Relaxed structures from a DFT study of the reaction N-H* + SiH2(NHtBu)2 → N-SiH(NHtBu)2* + H2 (first ligand exchange) on β-Si3N4(0001) with 6.0 NH2 and 6.0 NH per nm²

They can include metastable forms, forms that only their symmetry keeps from distorting, and reference structures, such as a clean host or a free molecule. Many lattices were held, and may come from another functional. Learned potentials proposed many of the starting structures, and made any amorphous part.

A slab (8 C, 67 H, 71 N and 46 Si atoms), relaxed in r2SCAN+rVV10 with the first 60 atoms held:
192
Lattice="13.1581 0 0 -6.5791 11.3953 0 0 0 27.5" pbc="T T F"
H 10.907 0.976 6
H 6.859 1.361 6
H 1.971 1.461 6
H 4.328 4.775 6
H 0.28 5.159 6
H 8.55 5.26 6
H -2.251 8.573 6
H 6.859 8.958 6
H 1.971 9.058 6
H 4.546 1.866 6.36
H -0.657 2.727 6.36
H 9.268 3.005 6.359
H -2.033 5.664 6.36
H 5.922 6.525 6.36
H 2.69 6.803 6.359
H 4.546 9.463 6.36
H -0.657 10.323 6.36
H -3.89 10.602 6.359
N 8.772 0 7.197
Si 10.487 0.212 7.197
Si 7.731 1.378 7.197
Si 1.52 2.207 7.197
N -0.203 2.392 7.197
N 4.609 2.426 7.197
N 8.752 2.779 7.197
N 2.193 3.798 7.197
Si 3.908 4.011 7.197
Si 1.152 5.177 7.197
Si 8.099 6.006 7.197
N -1.97 6.225 7.197
N 6.376 6.19 7.197
N 2.173 6.577 7.197
N -4.386 7.597 7.197
Si -2.672 7.809 7.197
Si 7.731 8.975 7.197
Si 1.52 9.804 7.197
N -0.203 9.989 7.197
N 4.609 10.023 7.197
N -4.406 10.375 7.197
N 4.386 0 8.649
N 10.985 1.02 8.649
N 1.97 1.372 8.649
N 6.782 1.406 8.649
Si 5.059 1.591 8.649
Si -1.152 2.42 8.649
Si 9.251 3.586 8.649
N -2.193 3.798 8.649
N 4.406 4.818 8.649
N 0.203 5.205 8.649
N 8.549 5.171 8.649
Si -1.52 5.39 8.649
Si 5.427 6.218 8.649
Si 2.672 7.384 8.649
N 4.386 7.597 8.649
N -2.173 8.617 8.649
N 1.97 8.969 8.649
N 6.782 9.003 8.649
Si 5.059 9.188 8.649
Si -1.152 10.017 8.649
Si -3.908 11.183 8.649
N 8.772 -0.001 10.133
Si 10.493 0.2 10.102
Si 7.739 1.39 10.101
Si 1.505 2.207 10.101
N -0.22 2.39 10.094
N 4.617 2.413 10.094
N 8.76 2.792 10.094
N 2.192 3.798 10.132
Si 3.913 3.998 10.102
Si 1.159 5.189 10.101
Si 8.085 6.007 10.102
N -1.963 6.211 10.094
N 6.36 6.19 10.095
N 2.181 6.591 10.095
N -4.385 7.597 10.133
Si -2.664 7.797 10.1
Si 7.737 8.987 10.102
Si 1.506 9.804 10.102
N -0.218 9.99 10.093
N 4.617 10.01 10.095
N -4.399 10.389 10.094
N 4.385 0.001 11.646
N 10.99 1.001 11.557
N 1.951 1.375 11.554
N 6.796 1.422 11.554
Si 5.076 1.588 11.555
Si -1.164 2.406 11.556
Si 9.247 3.602 11.555
N -2.193 3.798 11.646
N 4.41 4.801 11.556
N 0.215 5.22 11.554
N 8.53 5.174 11.556
Si -1.505 5.385 11.555
Si 5.415 6.206 11.557
Si 2.667 7.4 11.557
N 4.385 7.597 11.649
N -2.163 8.599 11.553
N 1.949 8.971 11.558
N 6.794 9.017 11.557
Si 5.074 9.184 11.558
Si -1.163 10.008 11.554
Si -3.912 11.198 11.556
N -0.158 2.418 12.938
N 4.559 2.452 12.935
N 8.757 2.727 12.937
N -2.023 6.247 12.938
N 6.42 6.216 12.94
N 2.178 6.519 12.938
N -0.157 10.035 12.937
N 4.559 10.048 12.939
N -4.404 10.32 12.937
Si 10.475 0.227 13.021
Si 7.725 1.368 13.017
Si 1.536 2.208 13.015
Si 3.898 4.024 13.018
Si 1.146 5.158 13.013
Si 8.114 6.005 13.019
Si -2.686 7.822 13.011
Si 7.723 8.959 13.02
Si 1.537 9.808 13.021
N 8.769 0.002 13.186
N 2.193 3.797 13.181
N 8.77 7.594 13.179
H 4.141 1.818 13.618
H 9.515 2.678 13.618
H -0.497 3.1 13.618
H -2.463 5.612 13.607
H 2.942 6.461 13.614
H 6.084 6.898 13.621
H 4.138 9.416 13.622
H -3.639 10.26 13.613
H -0.477 10.748 13.596
N 10.913 1.13 14.428
N 6.713 1.313 14.414
N 2.103 1.372 14.416
N 4.337 4.923 14.427
N 0.133 5.087 14.411
N 8.683 5.176 14.425
N -2.23 8.742 14.393
N 6.724 8.888 14.428
H -1.265 9.043 14.443
N 2.093 8.966 14.424
H 1.804 0.414 14.539
H 6.057 2.072 14.542
H -0.549 5.826 14.518
H 1.81 8 14.524
H 11.895 1.334 14.564
H 8.376 4.224 14.568
H 5.317 5.134 14.557
H 6.051 9.632 14.559
H 10.477 0.807 15.282
H 7.177 1.062 15.277
H 2.048 1.899 15.277
H 3.91 4.595 15.284
H 0.606 4.872 15.278
H 8.639 5.716 15.28
H -2.58 8.434 15.29
H 7.225 8.685 15.284
H 1.98 9.479 15.289
H -2.657 10.612 16.195
H -0.494 8.162 16.28
H -1.743 6.081 16.376
H 0.206 10.546 16.386
H 4.895 1.456 16.683
H -4.219 11.111 16.844
H 0.738 6.135 17.119
C -3.252 10.675 17.11
N -0.691 8.398 17.246
H 3.347 2.041 17.32
C -2.009 6.356 17.402
H -2.944 6.924 17.37
H -3.417 9.66 17.486
C 4.282 1.535 17.585
Si -0.179 9.967 17.704
H -2.186 5.431 17.959
C 0.39 6.377 18.128
C -0.907 7.192 18.057
C 4.009 0.142 18.168
H 4.81 2.16 18.313
H 1.176 6.957 18.621
H 1.002 9.989 18.615
N -1.311 10.902 18.586
H 0.249 5.441 18.68
H 2.158 0.748 19.137
C 3.105 0.264 19.395
H -2.26 8.183 19.435
H -0.928 11.343 19.413
C -1.34 7.593 19.463
H -3.689 10.671 19.81
H -0.571 8.192 19.96
H -1.512 6.699 20.068
H 3.587 0.865 20.173

A slab (8 C, 65 H, 71 N and 46 Si atoms), relaxed in r2SCAN+rVV10 with the first 60 atoms held:
190
Lattice="13.1581 0 0 -6.5791 11.3953 0 0 0 27.5" pbc="T T F"
H 10.907 0.976 6
H 6.859 1.361 6
H 1.971 1.461 6
H 4.328 4.775 6
H 0.28 5.159 6
H 8.55 5.26 6
H -2.251 8.573 6
H 6.859 8.958 6
H 1.971 9.058 6
H 4.546 1.866 6.36
H -0.657 2.727 6.36
H 9.269 3.005 6.359
H -2.033 5.664 6.36
H 5.922 6.525 6.36
H 2.689 6.803 6.359
H 4.546 9.463 6.36
H -0.657 10.323 6.36
H -3.89 10.602 6.359
N 8.772 0 7.197
Si 10.487 0.212 7.197
Si 7.731 1.379 7.197
Si 1.52 2.207 7.197
N -0.203 2.392 7.197
N 4.609 2.426 7.197
N 8.752 2.779 7.197
N 2.193 3.798 7.197
Si 3.908 4.011 7.197
Si 1.152 5.177 7.197
Si 8.099 6.006 7.197
N -1.97 6.225 7.197
N 6.376 6.191 7.197
N 2.173 6.577 7.197
N -4.386 7.597 7.197
Si -2.672 7.809 7.197
Si 7.731 8.975 7.197
Si 1.52 9.804 7.197
N -0.203 9.989 7.197
N 4.609 10.023 7.197
N -4.406 10.375 7.197
N 4.386 0 8.649
N 10.985 1.02 8.649
N 1.97 1.372 8.649
N 6.783 1.406 8.649
Si 5.059 1.591 8.649
Si -1.152 2.42 8.649
Si 9.251 3.586 8.649
N -2.193 3.799 8.649
N 4.406 4.818 8.649
N 0.203 5.205 8.649
N 8.549 5.171 8.649
Si -1.52 5.389 8.649
Si 5.427 6.218 8.649
Si 2.672 7.384 8.649
N 4.386 7.597 8.649
N -2.173 8.617 8.649
N 1.97 8.969 8.649
N 6.782 9.003 8.649
Si 5.059 9.188 8.649
Si -1.152 10.017 8.649
Si -3.908 11.183 8.649
Si 10.492 0.2 10.099
Si 7.738 1.384 10.099
Si 1.505 2.209 10.101
N -0.22 2.394 10.095
N 4.615 2.413 10.092
N 8.761 2.79 10.096
N 2.192 3.8 10.132
Si 3.913 3.997 10.099
Si 1.16 5.191 10.102
Si 8.087 6.012 10.098
N -1.961 6.212 10.095
N 6.362 6.191 10.093
N 2.182 6.593 10.097
N -4.385 7.601 10.128
Si -2.664 7.798 10.102
Si 7.738 8.99 10.101
Si 1.506 9.801 10.107
N -0.219 9.986 10.093
N 4.618 10.009 10.095
N -4.402 10.392 10.094
N 2.194 11.391 10.122
N 6.793 1.414 11.545
Si 9.245 3.609 11.548
N 4.381 0 11.639
N 10.988 1.003 11.55
N 1.95 1.378 11.556
Si 5.077 1.584 11.551
Si -1.164 2.406 11.557
N 4.414 4.799 11.553
N 0.219 5.224 11.559
N 8.542 5.187 11.551
Si -1.502 5.388 11.557
Si 5.417 6.205 11.552
Si 2.667 7.402 11.56
N 4.387 7.595 11.65
N -2.168 8.6 11.555
N 1.948 8.972 11.571
N 6.796 9.015 11.557
Si 5.076 9.182 11.556
Si -1.165 10.008 11.552
Si -3.914 11.201 11.555
N -2.193 3.8 11.654
N -0.153 2.428 12.936
N 4.571 2.445 12.935
N 8.709 2.75 12.924
N 6.425 6.221 12.932
N -2.017 6.255 12.937
N -0.166 10.031 12.931
N 4.564 10.05 12.935
N -4.407 10.326 12.938
Si 10.469 0.221 13.013
Si 7.708 1.366 13.017
Si 1.542 2.211 13.02
Si 3.907 4.014 13.013
Si 1.149 5.159 13.021
Si 8.118 6.015 13.011
N 2.192 6.52 12.951
Si -2.677 7.831 13.022
Si 7.724 8.963 13.02
Si 1.527 9.824 13.032
N 8.768 0.017 13.138
N 2.201 3.8 13.183
N -4.382 7.6 13.183
H 4.167 1.812 13.626
H -0.486 3.108 13.621
H -2.397 5.619 13.636
H 2.981 6.411 13.593
H 6.09 6.909 13.61
H -3.646 10.278 13.618
H -0.52 10.693 13.622
H 9.269 2.983 13.733
H 4.195 9.429 13.653
H 1.848 7.989 14.335
N 6.754 1.267 14.438
N 2.1 1.381 14.427
N 4.366 4.922 14.407
N 0.135 5.092 14.422
N 8.637 5.176 14.446
N -2.247 8.73 14.427
N 6.722 8.885 14.427
N 11.016 0.913 14.501
H 12.007 1.138 14.482
H 5.348 5.149 14.502
H -0.501 5.869 14.548
N 1.974 8.994 14.48
H 1.795 0.426 14.563
H -1.274 8.947 14.598
H 6.066 9.638 14.59
H 6.083 1.982 14.671
H 8.12 4.338 14.683
H 10.528 1.732 14.838
H 7.224 0.86 15.24
H 2.04 1.917 15.283
H 3.976 4.59 15.278
H 0.639 4.905 15.279
H 8.675 5.789 15.252
H -2.713 8.449 15.28
H 7.208 8.634 15.278
H 4.035 7.531 15.636
H 3.037 11.199 15.741
Si 1.552 9.423 16.1
H 2.463 5.68 16.266
H 0.079 9.583 16.302
N 2.314 10.929 16.407
H 9.425 2.175 16.605
C 4.206 7.743 16.693
H 4.406 8.814 16.801
H 7.722 1.949 17.036
H 5.1 7.195 17.005
N 1.833 8.106 17.168
C 2.709 5.839 17.318
C 8.749 1.792 17.375
H 11.167 0.496 17.458
C 3.012 7.324 17.548
H 3.565 5.209 17.586
C 9.016 0.306 17.651
H 1.012 7.828 17.691
H 1.854 5.524 17.927
C 10.439 0.162 18.205
H 8.905 2.386 18.281
H 0.404 11.299 18.297
H 4.073 10.511 18.438
C 1.424 11.213 18.684
H 1.604 10.168 18.949
C 3.332 7.54 19.031
H 10.576 0.755 19.115
H 3.576 8.586 19.228
H 4.178 6.921 19.348
H 8.076 0.421 19.593
H 2.468 7.273 19.651

A slab (8 C, 65 H, 71 N and 46 Si atoms), relaxed in r2SCAN+rVV10 with the first 60 atoms held:
190
Lattice="13.1581 0 0 -6.5791 11.3953 0 0 0 27.5" pbc="T T F"
H 10.907 0.976 6
H 6.859 1.361 6
H 1.971 1.461 6
H 4.328 4.775 6
H 0.28 5.159 6
H 8.55 5.26 6
H -2.251 8.573 6
H 6.859 8.958 6
H 1.971 9.058 6
H 4.546 1.866 6.36
H -0.657 2.727 6.36
H 9.269 3.005 6.359
H -2.033 5.664 6.36
H 5.922 6.525 6.36
H 2.689 6.803 6.359
H 4.546 9.463 6.36
H -0.657 10.323 6.36
H -3.89 10.602 6.359
N 8.772 0 7.197
Si 10.487 0.212 7.197
Si 7.731 1.379 7.197
Si 1.52 2.207 7.197
N -0.203 2.392 7.197
N 4.609 2.426 7.197
N 8.752 2.779 7.197
N 2.193 3.798 7.197
Si 3.908 4.011 7.197
Si 1.152 5.177 7.197
Si 8.099 6.006 7.197
N -1.97 6.225 7.197
N 6.376 6.191 7.197
N 2.173 6.577 7.197
N -4.386 7.597 7.197
Si -2.672 7.809 7.197
Si 7.731 8.975 7.197
Si 1.52 9.804 7.197
N -0.203 9.989 7.197
N 4.609 10.023 7.197
N -4.406 10.375 7.197
N 4.386 0 8.649
N 10.985 1.02 8.649
N 1.97 1.372 8.649
N 6.783 1.406 8.649
Si 5.059 1.591 8.649
Si -1.152 2.42 8.649
Si 9.251 3.586 8.649
N -2.193 3.799 8.649
N 4.406 4.818 8.649
N 0.203 5.205 8.649
N 8.549 5.171 8.649
Si -1.52 5.389 8.649
Si 5.427 6.218 8.649
Si 2.672 7.384 8.649
N 4.386 7.597 8.649
N -2.173 8.617 8.649
N 1.97 8.969 8.649
N 6.782 9.003 8.649
Si 5.059 9.188 8.649
Si -1.152 10.017 8.649
Si -3.908 11.183 8.649
Si 10.492 0.2 10.1
Si 7.738 1.384 10.099
Si 1.505 2.209 10.102
N -0.22 2.394 10.095
N 4.615 2.412 10.093
N 8.761 2.79 10.095
N 2.192 3.8 10.131
Si 3.913 3.997 10.099
Si 1.16 5.191 10.102
Si 8.087 6.012 10.098
N -1.961 6.212 10.094
N 6.362 6.19 10.092
N 2.182 6.593 10.097
N -4.385 7.601 10.129
Si -2.664 7.799 10.102
Si 7.738 8.989 10.101
Si 1.506 9.801 10.107
N -0.218 9.985 10.094
N 4.618 10.008 10.095
N -4.402 10.392 10.094
N 2.194 11.391 10.123
N 6.793 1.414 11.546
Si 9.245 3.609 11.548
N 4.382 0 11.641
N 10.988 1.003 11.552
N 1.951 1.378 11.556
Si 5.077 1.584 11.552
Si -1.165 2.406 11.557
N 4.414 4.798 11.552
N 0.218 5.225 11.557
N 8.542 5.187 11.55
Si -1.503 5.388 11.556
Si 5.417 6.204 11.552
Si 2.667 7.401 11.561
N 4.387 7.594 11.65
N -2.168 8.601 11.555
N 1.949 8.971 11.571
N 6.795 9.014 11.556
Si 5.076 9.181 11.554
Si -1.164 10.008 11.554
Si -3.914 11.2 11.555
N -2.193 3.8 11.654
N -0.154 2.428 12.937
N 4.571 2.446 12.935
N 8.708 2.75 12.924
N 6.426 6.219 12.932
N -2.017 6.257 12.936
N -0.165 10.028 12.933
N 4.563 10.049 12.932
N -4.409 10.326 12.939
Si 10.468 0.22 13.015
Si 7.708 1.366 13.019
Si 1.541 2.211 13.02
Si 3.907 4.015 13.013
Si 1.147 5.16 13.02
Si 8.119 6.015 13.011
N 2.191 6.521 12.954
Si -2.678 7.832 13.021
Si 7.722 8.963 13.02
Si 1.529 9.824 13.032
N 8.767 0.016 13.137
N 2.2 3.801 13.183
N -4.383 7.6 13.182
H 4.164 1.813 13.625
H -0.485 3.115 13.616
H -2.4 5.62 13.633
H 2.984 6.41 13.591
H 6.089 6.904 13.611
H -3.648 10.277 13.618
H -0.519 10.691 13.623
H 9.281 2.972 13.728
H 4.203 9.429 13.655
H 1.859 7.994 14.348
N 6.757 1.27 14.442
N 2.102 1.381 14.426
N 4.368 4.925 14.406
N 0.127 5.087 14.415
N 8.646 5.177 14.442
N -2.251 8.731 14.427
N 6.719 8.885 14.427
N 11.008 0.911 14.504
H 11.987 1.183 14.483
H 5.35 5.143 14.505
H -0.508 5.865 14.545
N 1.981 9 14.487
H 1.795 0.427 14.561
H -1.281 8.953 14.602
H 6.071 9.644 14.593
H 6.078 1.977 14.674
H 8.139 4.335 14.683
H 10.477 1.692 14.868
H 7.222 0.85 15.242
H 8.698 5.786 15.25
H 2.041 1.916 15.283
H 3.971 4.596 15.275
H 0.625 4.887 15.273
H -2.724 8.458 15.278
H 7.206 8.631 15.276
H 4.033 7.69 15.776
H 3.072 11.199 15.812
H 2.393 5.829 16.064
Si 1.518 9.457 16.089
H 0.043 9.647 16.236
N 2.28 10.961 16.409
H 8.184 2.161 16.706
H 9.95 2.044 16.862
C 4.133 7.769 16.862
C 2.538 5.864 17.146
H 4.359 8.809 17.113
H 4.981 7.149 17.168
N 1.743 8.17 17.21
C 8.998 1.828 17.356
H 3.343 5.173 17.422
H 1.619 5.521 17.634
C 2.864 7.3 17.572
C 8.88 0.33 17.666
H 0.884 7.877 17.658
H 6.715 0.38 17.849
H 11.011 0.058 17.956
H 8.967 2.413 18.28
C 7.587 0.086 18.442
C 3.505 11.313 18.521
H 0.901 10.426 18.708
H 3.426 10.26 18.796
C 3.07 7.325 19.091
H 10.147 0.513 19.438
H 7.59 0.669 19.367
H 3.87 6.64 19.39
H 3.328 8.328 19.434
H 2.152 7.017 19.604

A slab (8 C, 65 H, 71 N and 46 Si atoms), relaxed in r2SCAN+rVV10 with the first 60 atoms held:
190
Lattice="13.1581 0 0 -6.5791 11.3953 0 0 0 27.5" pbc="T T F"
H 10.907 0.976 6
H 6.859 1.361 6
H 1.971 1.461 6
H 4.328 4.775 6
H 0.28 5.159 6
H 8.55 5.26 6
H -2.251 8.573 6
H 6.859 8.958 6
H 1.971 9.058 6
H 4.546 1.866 6.36
H -0.657 2.727 6.36
H 9.269 3.005 6.359
H -2.033 5.664 6.36
H 5.922 6.525 6.36
H 2.689 6.803 6.359
H 4.546 9.463 6.36
H -0.657 10.323 6.36
H -3.89 10.602 6.359
N 8.772 0 7.197
Si 10.487 0.212 7.197
Si 7.731 1.379 7.197
Si 1.52 2.207 7.197
N -0.203 2.392 7.197
N 4.609 2.426 7.197
N 8.752 2.779 7.197
N 2.193 3.798 7.197
Si 3.908 4.011 7.197
Si 1.152 5.177 7.197
Si 8.099 6.006 7.197
N -1.97 6.225 7.197
N 6.376 6.191 7.197
N 2.173 6.577 7.197
N -4.386 7.597 7.197
Si -2.672 7.809 7.197
Si 7.731 8.975 7.197
Si 1.52 9.804 7.197
N -0.203 9.989 7.197
N 4.609 10.023 7.197
N -4.406 10.375 7.197
N 4.386 0 8.649
N 10.985 1.02 8.649
N 1.97 1.372 8.649
N 6.783 1.406 8.649
Si 5.059 1.591 8.649
Si -1.152 2.42 8.649
Si 9.251 3.586 8.649
N -2.193 3.799 8.649
N 4.406 4.818 8.649
N 0.203 5.205 8.649
N 8.549 5.171 8.649
Si -1.52 5.389 8.649
Si 5.427 6.218 8.649
Si 2.672 7.384 8.649
N 4.386 7.597 8.649
N -2.173 8.617 8.649
N 1.97 8.969 8.649
N 6.782 9.003 8.649
Si 5.059 9.188 8.649
Si -1.152 10.017 8.649
Si -3.908 11.183 8.649
Si 10.494 0.2 10.102
Si 7.74 1.39 10.101
Si 1.505 2.209 10.101
N -0.219 2.394 10.092
N 4.616 2.413 10.091
N 8.763 2.791 10.095
N 2.192 3.8 10.132
Si 3.914 3.997 10.099
Si 1.159 5.191 10.102
Si 8.086 6.006 10.102
N -1.962 6.212 10.094
N 6.362 6.19 10.092
N 2.181 6.592 10.096
N -4.387 7.597 10.131
Si -2.666 7.797 10.101
Si 7.737 8.988 10.102
Si 1.505 9.802 10.108
N -0.218 9.987 10.092
N 4.616 10.008 10.095
N -4.403 10.391 10.093
N 2.195 11.393 10.137
Si 5.076 1.583 11.55
Si -1.17 10.008 11.549
N 4.38 0.001 11.634
N 10.998 1 11.558
N 1.946 1.377 11.556
N 6.796 1.423 11.55
Si -1.162 2.413 11.553
Si 9.245 3.6 11.559
N -2.194 3.8 11.648
N 4.415 4.798 11.551
N 0.218 5.228 11.558
N 8.531 5.174 11.556
Si -1.505 5.389 11.557
Si 5.419 6.204 11.552
Si 2.668 7.4 11.557
N 4.387 7.592 11.645
N -2.17 8.6 11.553
N 1.943 8.969 11.572
N 6.792 9.02 11.556
Si 5.073 9.178 11.555
Si -3.916 11.2 11.554
N -0.151 2.45 12.931
N 4.554 2.443 12.927
N 8.751 2.721 12.94
N 6.425 6.226 12.932
N -2.019 6.255 12.936
N 2.197 6.518 12.948
N -0.171 10.039 12.926
N 4.537 10.031 12.935
N -4.406 10.325 12.937
Si 10.477 0.221 13.016
Si 7.713 1.363 13.022
Si 1.542 2.215 13.017
Si 3.905 4.016 13.01
Si 1.148 5.163 13.02
Si 8.119 6.01 13.018
Si -2.681 7.829 13.02
Si 7.724 8.962 13.017
Si 1.516 9.812 13.035
N 8.771 0.002 13.191
N 2.2 3.804 13.184
N -4.386 7.599 13.18
H 4.144 1.81 13.614
H 9.494 2.688 13.638
H -0.474 3.158 13.594
H -2.434 5.622 13.622
H 2.989 6.406 13.587
H 6.089 6.912 13.61
H 4.145 9.4 13.633
H -3.644 10.274 13.616
H -0.524 10.71 13.609
H 1.805 7.952 14.302
N 10.992 1.106 14.41
N 6.699 1.274 14.406
N 2.095 1.381 14.424
H 11.962 1.403 14.356
N 4.375 4.917 14.403
N 0.137 5.098 14.418
N 8.674 5.176 14.426
N -2.251 8.734 14.423
N 6.717 8.891 14.419
H 5.36 5.133 14.494
H -0.526 5.853 14.543
N 1.936 8.954 14.476
H 1.788 0.426 14.555
H 6.034 2.011 14.584
H 8.352 4.228 14.572
H -1.276 8.945 14.589
H 6.051 9.64 14.557
H 7.115 0.9 15.249
H 10.838 0.613 15.282
H 2.029 1.915 15.281
H 3.988 4.58 15.274
H 0.624 4.895 15.281
H 8.631 5.717 15.28
H -2.704 8.432 15.276
H 7.2 8.665 15.279
H 2.474 11.393 15.526
H 4.046 7.536 15.558
Si 1.524 9.354 16.101
H 2.498 5.69 16.281
H 0.045 9.397 16.33
N 2.202 10.91 16.375
H 9.291 2.136 16.454
C 4.273 7.754 16.604
H 4.472 8.827 16.694
H 5.186 7.212 16.868
H 7.625 1.949 17.036
N 1.929 8.116 17.214
C 8.676 1.789 17.292
C 2.811 5.851 17.316
H 11.108 0.574 17.39
H 3.681 5.221 17.53
C 3.13 7.336 17.525
C 8.952 0.314 17.597
H 1.134 7.805 17.758
H 1.996 5.537 17.978
C 10.391 0.18 18.118
H 8.91 2.406 18.164
H 4.053 10.526 18.297
H 0.369 11.308 18.324
C 1.402 11.23 18.676
H 1.596 10.188 18.944
C 3.529 7.556 18.988
H 10.528 0.734 19.053
H 3.778 8.603 19.169
H 4.395 6.942 19.256
H 8.088 0.446 19.576
H 2.703 7.284 19.654

A slab (8 C, 65 H, 71 N and 46 Si atoms), relaxed in r2SCAN+rVV10 with the first 60 atoms held:
190
Lattice="13.1581 0 0 -6.5791 11.3953 0 0 0 27.5" pbc="T T F"
H 10.907 0.976 6
H 6.859 1.361 6
H 1.971 1.461 6
H 4.328 4.775 6
H 0.28 5.159 6
H 8.55 5.26 6
H -2.251 8.573 6
H 6.859 8.958 6
H 1.971 9.058 6
H 4.546 1.866 6.36
H -0.657 2.727 6.36
H 9.268 3.005 6.359
H -2.033 5.664 6.36
H 5.922 6.525 6.36
H 2.69 6.803 6.359
H 4.546 9.463 6.36
H -0.657 10.323 6.36
H -3.89 10.602 6.359
N 8.772 0 7.197
Si 10.487 0.212 7.197
Si 7.731 1.378 7.197
Si 1.52 2.207 7.197
N -0.203 2.392 7.197
N 4.609 2.426 7.197
N 8.752 2.779 7.197
N 2.193 3.798 7.197
Si 3.908 4.011 7.197
Si 1.152 5.177 7.197
Si 8.099 6.006 7.197
N -1.97 6.225 7.197
N 6.376 6.19 7.197
N 2.173 6.577 7.197
N -4.386 7.597 7.197
Si -2.672 7.809 7.197
Si 7.731 8.975 7.197
Si 1.52 9.804 7.197
N -0.203 9.989 7.197
N 4.609 10.023 7.197
N -4.406 10.375 7.197
N 4.386 0 8.649
N 10.985 1.02 8.649
N 1.97 1.372 8.649
N 6.782 1.406 8.649
Si 5.059 1.591 8.649
Si -1.152 2.42 8.649
Si 9.251 3.586 8.649
N -2.193 3.798 8.649
N 4.406 4.818 8.649
N 0.203 5.205 8.649
N 8.549 5.171 8.649
Si -1.52 5.39 8.649
Si 5.427 6.218 8.649
Si 2.672 7.384 8.649
N 4.386 7.597 8.649
N -2.173 8.617 8.649
N 1.97 8.969 8.649
N 6.782 9.003 8.649
Si 5.059 9.188 8.649
Si -1.152 10.017 8.649
Si -3.908 11.183 8.649
Si 10.492 0.201 10.101
Si 7.738 1.388 10.102
Si 1.506 2.207 10.102
N -0.219 2.392 10.093
N 4.619 2.413 10.096
N 8.759 2.791 10.093
N 2.193 3.799 10.131
Si 3.914 3.997 10.099
Si 1.158 5.19 10.102
Si 8.085 6.006 10.102
N -1.963 6.211 10.093
N 6.36 6.192 10.095
N 2.181 6.591 10.094
N -4.386 7.596 10.132
Si -2.665 7.797 10.1
Si 7.739 8.987 10.101
Si 1.505 9.802 10.107
N -0.219 9.988 10.094
N 4.616 10.01 10.094
N -4.399 10.389 10.094
N 2.193 11.393 10.133
N 4.387 0.001 11.648
N 10.991 1.003 11.552
N 1.953 1.375 11.554
N 6.798 1.417 11.558
Si 5.08 1.586 11.558
Si -1.164 2.409 11.553
Si 9.242 3.599 11.557
N 10.962 3.797 11.645
N 4.411 4.803 11.552
N 0.212 5.22 11.554
N 8.526 5.172 11.557
Si -1.509 5.384 11.554
Si 5.416 6.208 11.555
Si 2.668 7.403 11.553
N -2.168 8.599 11.554
N 1.946 8.972 11.567
N 6.795 9.016 11.554
Si 5.076 9.188 11.554
Si -1.162 10.005 11.556
Si -3.91 11.198 11.555
N 4.386 7.6 11.652
N -0.152 2.432 12.929
N 4.571 2.454 12.941
N 8.75 2.724 12.939
N -2.025 6.247 12.935
N 6.416 6.216 12.941
N 2.191 6.503 12.93
N -0.158 10.025 12.937
N 4.571 10.06 12.936
N -4.403 10.321 12.937
Si 10.479 0.238 13.021
Si 7.725 1.36 13.024
Si 1.539 2.206 13.016
Si 3.898 4.021 13.008
Si 1.142 5.152 13.014
Si 8.111 6.004 13.02
Si -2.689 7.82 13.012
Si 7.723 8.962 13.016
Si 1.535 9.808 13.041
N 2.196 3.795 13.177
N 8.765 7.595 13.177
N 2.199 11.392 13.19
H 4.152 1.822 13.624
H 9.514 2.669 13.618
H -0.489 3.113 13.612
H -2.449 5.614 13.615
H 2.978 6.4 13.573
H 6.082 6.903 13.619
H 4.21 9.418 13.638
H -3.641 10.266 13.616
H -0.498 10.713 13.611
H 1.783 7.914 14.272
N 10.925 1.18 14.397
N 6.729 1.276 14.429
N 2.101 1.376 14.424
N 4.325 4.94 14.418
N 0.145 5.1 14.423
N 8.672 5.176 14.427
N -2.242 8.728 14.408
N 1.979 8.904 14.438
N 6.726 8.892 14.431
H 11.908 1.396 14.498
H -0.535 5.841 14.531
H -1.259 8.94 14.508
H 1.799 0.419 14.551
H 6.068 2.018 14.609
H 8.375 4.218 14.559
H 5.312 5.118 14.558
H 6.078 9.654 14.586
H 10.537 0.828 15.262
H 7.194 0.96 15.27
H 2.02 1.907 15.282
H 3.899 4.574 15.261
H 0.652 4.942 15.285
H 8.609 5.708 15.285
H -2.633 8.394 15.28
H 7.242 8.68 15.276
H 3.697 7.171 15.66
H 3.561 10.412 15.873
Si 2.64 9.251 15.979
H -0.746 10.376 16.006
H 0.016 7.905 16.127
H 5.961 6.882 16.385
N 3.465 7.805 16.417
H 4.934 5.585 17.024
C -0.79 10.358 17.096
C 0.001 7.98 17.219
H 5.621 9.276 17.232
N 1.602 9.827 17.224
C 5.385 6.553 17.256
H -1.802 10.067 17.398
H 1.818 10.769 17.528
H -0.618 11.38 17.453
H 0.756 7.297 17.616
C 4.311 7.583 17.605
H -0.983 7.652 17.568
C 0.268 9.412 17.676
C 5.001 8.88 18.04
H 6.068 6.411 18.099
H 4.264 9.643 18.311
H 2.96 6.125 18.473
C 3.461 7.053 18.764
H 5.634 8.701 18.915
H 2.698 7.787 19.029
C 0.206 9.483 19.205
H 4.075 6.855 19.649
H -0.796 9.233 19.566
H 0.446 10.494 19.551
H 0.919 8.791 19.657
